Relaxed structures from a DFT study of the aqueous equilibrium C4H5NO2 ⇌ C4H4NO2⁻ + H⁺; ligand, in any protonation state: succinimidate

They can include metastable forms and fragments. Learned potentials proposed many of the starting structures.

A dissolved species (4 C, 5 H, 1 N and 2 O atoms, singlet), relaxed in B3LYP-D4 in a continuum of water:
12
pbc="F F F"
O 1.067 0.891 2.108
C 0.525 0.504 1.086
C 0.73 -0.814 0.367
C -0.209 -0.756 -0.845
C -0.889 0.595 -0.751
O -1.716 1.07 -1.511
N -0.41 1.235 0.377
H 0.498 -1.633 1.064
H 1.792 -0.903 0.096
H -0.983 -1.538 -0.84
H 0.315 -0.818 -1.811
H -0.719 2.166 0.661

A dissolved species with 12 outer waters (4 C, 29 H, 1 N and 14 O atoms, singlet), relaxed in B3LYP-D4 in a continuum of water:
48
pbc="F F F"
O -0.177 -1.829 1.643
C 0.116 -2.289 0.541
C 1.173 -3.327 0.248
C 1.085 -3.549 -1.266
C 0.044 -2.557 -1.736
O -0.304 -2.341 -2.889
N -0.479 -1.913 -0.634
H 0.968 -4.227 0.846
H 2.146 -2.928 0.575
H 0.747 -4.56 -1.537
H 2.027 -3.359 -1.8
H -1.187 -1.148 -0.691
O 2.376 -0.312 -1.437
H 2.787 -0.016 -0.599
H 1.56 0.233 -1.485
O 1.282 2.725 0.841
H 0.762 2.468 1.648
H 1.432 3.68 0.907
O -1.932 -0.364 -4.088
H -1.378 0.452 -4.092
H -1.392 -1.032 -3.614
O 0.199 1.459 -1.377
H 0.536 2.009 -0.633
H -0.667 1.095 -1.072
O 3.218 0.783 1.042
H 2.649 1.587 0.962
H 4.118 1.109 1.192
O -2.159 0.314 -0.617
H -2.974 0.312 -1.173
H -2.407 0.352 0.332
O 1.795 -0.37 3.139
H 1.204 -1.009 2.696
H 2.38 -0.036 2.42
O 0.013 1.742 3.035
H 0.665 1.01 3.174
H -0.805 1.271 2.75
O -4.101 0.123 -2.523
H -4.509 0.953 -2.813
H -3.357 -0.038 -3.163
O -2.064 0.141 2.119
H -1.469 -0.634 1.982
H -2.75 -0.157 2.736
O -0.401 1.957 -3.978
H 0.405 1.891 -4.512
H -0.097 1.878 -3.04
O -0.421 3.21 5.332
H -0.391 2.589 6.074
H -0.265 2.652 4.532

A dissolved species with 12 outer waters (4 C, 29 H, 1 N and 14 O atoms, singlet), relaxed in B3LYP-D4 in a continuum of water:
48
pbc="F F F"
O -0.832 -1.34 3.261
C -0.474 -1.896 2.23
C 0.439 -3.096 2.115
C 0.584 -3.328 0.607
C -0.244 -2.235 -0.025
O -0.382 -2.016 -1.226
N -0.848 -1.503 0.964
H -0.018 -3.942 2.65
H 1.389 -2.861 2.618
H 0.193 -4.3 0.271
H 1.618 -3.244 0.242
H -1.4 -0.639 0.772
O -1.86 2.577 -3.511
H -2.46 2.051 -2.914
H -2.081 2.287 -4.409
O -1.992 1.042 0.492
H -2.137 1.258 1.438
H -1.079 1.375 0.287
O -2.783 -1.47 -2.556
H -2.571 -1.574 -3.496
H -1.933 -1.62 -2.088
O 0.555 1.79 -0.031
H 1.112 0.995 0.176
H 0.648 1.944 -1
O -3.432 1.127 -1.842
H -3.259 0.202 -2.137
H -2.997 1.172 -0.958
O -1.854 1.23 3.262
H -2.467 1.393 3.994
H -1.574 0.287 3.338
O 1.525 -0.622 -2.881
H 1.201 0.309 -2.876
H 0.883 -1.114 -2.333
O 0.677 2.021 -2.774
H -0.242 2.233 -3.096
H 1.26 2.677 -3.184
O 2.077 -0.323 0.746
H 2.415 0.022 1.602
H 2.839 -0.411 0.133
O 2.489 0.786 3.257
H 3.299 1.277 3.459
H 1.797 1.481 3.108
O 0.511 2.603 2.663
H 0.514 2.499 1.688
H -0.333 2.184 2.945
O 3.821 -0.698 -1.378
H 3.033 -0.649 -1.978
H 4.373 0.059 -1.624

A dissolved species with 12 outer waters (4 C, 29 H, 1 N and 14 O atoms, singlet), relaxed in B3LYP-D4 in a continuum of water:
48
pbc="F F F"
O 0.732 -1.457 1.543
C -0.002 -1.921 0.676
C 0.052 -3.309 0.085
C -1.092 -3.333 -0.934
C -1.679 -1.941 -0.882
O -2.585 -1.501 -1.583
N -1.02 -1.216 0.082
H -0.055 -4.045 0.895
H 1.045 -3.456 -0.366
H -1.885 -4.055 -0.685
H -0.767 -3.542 -1.964
H -1.201 -0.209 0.292
O 3.139 -0.481 4.542
H 3.144 -1.273 3.951
H 3.138 -0.839 5.443
O 2.425 3.616 1.027
H 3.2 3.064 1.214
H 2.278 3.529 0.051
O 0.811 -0.819 -2.735
H 1.585 -0.758 -3.315
H 0.084 -1.152 -3.313
O 0.182 2.784 2.435
H 0.432 1.974 2.943
H 1.001 3.061 1.959
O 0.628 0.386 3.685
H 0.544 -0.202 2.907
H 1.509 0.15 4.059
O 2.993 -2.542 2.708
H 2.8 -3.412 3.09
H 2.163 -2.273 2.252
O -2.805 1.149 -2.582
H -1.859 1.413 -2.52
H -2.804 0.244 -2.208
O -1.374 -1.718 -4.207
H -2.01 -1.701 -3.466
H -1.682 -1.025 -4.81
O -1.261 1.518 0.52
H -2.124 1.964 0.356
H -0.787 2.021 1.233
O 1.987 3.387 -1.669
H 1.725 4.233 -2.062
H 1.215 2.781 -1.819
O -0.1 1.666 -1.958
H -0.43 1.592 -1.028
H 0.262 0.776 -2.191
O -3.645 2.594 -0.397
H -3.459 2.086 -1.227
H -4.447 2.193 -0.029

A dissolved species (4 C, 4 H, 1 N and 2 O atoms, charge -1, singlet), relaxed in B3LYP-D4 in a continuum of water:
11
pbc="F F F"
O 1.919 1.65 -0.61
C 0.958 0.864 -0.508
C 0.516 0.256 0.824
C -0.669 -0.619 0.423
C -0.762 -0.399 -1.087
O -1.622 -0.949 -1.802
N 0.189 0.453 -1.547
H 0.256 1.066 1.524
H 1.356 -0.302 1.266
H -0.52 -1.692 0.626
H -1.621 -0.327 0.894

A dissolved species with 12 outer waters (4 C, 28 H, 1 N and 14 O atoms, charge -1, singlet), relaxed in B3LYP-D4 in a continuum of water:
47
pbc="F F F"
O 0.794 1.214 1.629
C -0.091 0.337 1.637
C -0.565 -0.375 2.892
C -1.596 -1.369 2.357
C -1.632 -1.058 0.87
O -2.386 -1.626 0.057
N -0.744 -0.089 0.524
H -0.987 0.369 3.585
H 0.295 -0.843 3.393
H -1.307 -2.422 2.495
H -2.604 -1.246 2.782
O 2.04 1.743 -0.767
H 1.714 0.971 -1.287
H 1.572 1.63 0.098
O -4.043 -3.612 1.004
H -4.303 -4.127 0.227
H -3.45 -2.906 0.65
O 4.354 0.536 0.075
H 3.615 1.091 -0.284
H 5.175 0.979 -0.187
O 3.137 -1.873 -0.804
H 3.692 -1.1 -0.57
H 2.324 -1.471 -1.192
O 0.896 -0.565 -1.73
H 0.369 -0.731 -2.549
H 0.237 -0.431 -1.005
O -1.777 1.935 -1.126
H -1.305 1.244 -0.596
H -1.069 2.53 -1.469
O 2.355 -2.368 1.849
H 2.599 -2.283 0.899
H 2.641 -1.509 2.227
O -0.733 -1.053 -3.902
H -1.559 -0.792 -3.415
H -0.643 -0.402 -4.614
O 0.324 3.557 -1.934
H 1.023 2.97 -1.552
H 0.485 3.549 -2.89
O -2.859 -0.325 -2.361
H -2.564 0.575 -2.097
H -2.703 -0.851 -1.542
O -3.287 2.907 0.961
H -4.029 3.408 0.593
H -2.765 2.616 0.174
O 3.23 0.233 2.64
H 2.376 0.668 2.435
H 3.754 0.364 1.82

A dissolved species with 12 outer waters (4 C, 28 H, 1 N and 14 O atoms, charge -1, singlet), relaxed in B3LYP-D4 in a continuum of water:
47
pbc="F F F"
O 1.289 0.475 2.127
C 0.091 0.457 1.781
C -0.997 1.273 2.456
C -2.25 0.896 1.666
C -1.722 -0.08 0.628
O -2.426 -0.614 -0.248
N -0.384 -0.291 0.752
H -0.737 2.34 2.394
H -1.042 1.007 3.523
H -3.024 0.398 2.269
H -2.726 1.745 1.154
O 3.132 -1.18 1.008
H 2.497 -0.536 1.418
H 3.903 -1.208 1.594
O -1.52 0.56 -3.979
H -0.69 1.035 -3.819
H -1.399 -0.31 -3.514
O -3.305 1.425 -2.028
H -2.701 1.184 -2.772
H -3.159 0.709 -1.376
O 3.221 -0.844 -1.703
H 3.327 -0.951 -0.725
H 4.089 -0.582 -2.044
O 0.922 0.721 -1.605
H 0.487 0.23 -0.874
H 1.786 0.268 -1.716
O 0.859 -2.761 0.546
H 1.767 -2.477 0.787
H 0.364 -1.895 0.545
O 2.048 2.062 4.247
H 1.773 1.482 3.497
H 2.662 1.519 4.763
O -1.372 -1.756 -2.569
H -0.448 -2.077 -2.449
H -1.657 -1.42 -1.688
O 0.548 3.226 -0.423
H -0.417 3.35 -0.566
H 0.751 2.366 -0.854
O -2.206 3.622 -0.816
H -2.34 4.364 -1.425
H -2.612 2.841 -1.274
O 1.194 -2.79 -2.198
H 1.923 -2.138 -2.238
H 1.068 -2.911 -1.226
O -0.289 -4.084 2.675
H 0.136 -3.645 1.899
H -0.415 -5.004 2.399

A dissolved species with 12 outer waters (4 C, 28 H, 1 N and 14 O atoms, charge -1, singlet), relaxed in B3LYP-D4 in a continuum of water:
47
pbc="F F F"
O 2.24 -0.955 1.136
C 1.155 -1.486 1.435
C 1.038 -2.691 2.354
C -0.468 -2.937 2.41
C -1.026 -1.854 1.501
O -2.241 -1.714 1.261
N -0.054 -1.057 0.982
H 1.49 -2.448 3.328
H 1.611 -3.528 1.927
H -0.777 -3.922 2.031
H -0.902 -2.823 3.416
O 3.033 1.391 -0.04
H 2.485 2.126 0.314
H 2.676 0.576 0.383
O -0.464 -0.046 -1.656
H -0.955 0.796 -1.502
H -0.264 -0.369 -0.74
O -0.801 1.705 1.457
H -0.031 2.293 1.291
H -0.483 0.796 1.257
O 1.269 3.418 0.678
H 1.486 4.264 1.097
H 0.955 3.63 -0.24
O -4.371 1.036 -1.311
H -3.948 0.142 -1.383
H -4.799 1.185 -2.168
O 1.811 1.276 -2.486
H 1.028 0.716 -2.256
H 2.333 1.304 -1.643
O -4.008 -3.504 2.373
H -4.812 -3.427 1.838
H -3.377 -2.862 1.968
O -1.909 2.267 -1
H -1.661 2.101 -0.058
H -2.829 1.93 -1.112
O -2.982 -1.323 -1.387
H -2.12 -0.973 -1.701
H -2.805 -1.47 -0.43
O 0.362 3.614 -1.888
H -0.518 3.217 -1.708
H 0.9 2.854 -2.211
O 4.558 -1.971 2.219
H 3.729 -1.603 1.829
H 5.228 -1.293 2.052
O 3.278 0.198 -4.538
H 2.743 0.598 -3.807
H 3.196 0.823 -5.273
